Relaxed crystal structures

Na2HfCl6 (P-31m), relaxed in r2SCAN+rVV10:
{"group": "P-31m", "cell": {"a": 6.566, "c": 5.912}, "sites": [["Na", "2d", "1/3", "2/3", 0.5], ["Hf", "1a", 0, 0, 0], ["Cl", "6k", 0.3083, 0, 0.2349]]}

Na2HfCl6 (P-31m), relaxed in r2SCAN+rVV10:
{"group": "P-31m", "cell": {"a": 6.758, "c": 5.893}, "sites": [["Na", "2c", "1/3", "2/3", 0], ["Hf", "1a", 0, 0, 0], ["Cl", "6k", 0.2984, 0, 0.2393]]}

Rb2HfCl6 (P-3m1), relaxed in r2SCAN+rVV10:
{"group": "P-3m1", "cell": {"a": 7.037, "c": 5.787}, "sites": [["Rb", "2d", "1/3", "2/3", 0.7424], ["Hf", "1a", 0, 0, 0], ["Cl", "6i", 0.1659, -0.1659, 0.2389]]}

Li2HfCl6 (P-31m), relaxed in r2SCAN+rVV10:
{"group": "P-31m", "cell": {"a": 6.281, "c": 5.851}, "sites": [["Li", "2c", "1/3", "2/3", 0], ["Hf", "1a", 0, 0, 0], ["Cl", "6k", 0.3221, 0, 0.2375]]}

Rb2HfI6 (I4/m), relaxed in r2SCAN+rVV10:
{"group": "I4/m", "cell": {"a": 7.915, "c": 11.957}, "sites": [["Rb", "4d", 0, 0.5, 0.25], ["Hf", "2a", 0, 0, 0], ["I", "4e", 0, 0, 0.2395], ["I", "8h", 0.297, 0.2004, 0]]}
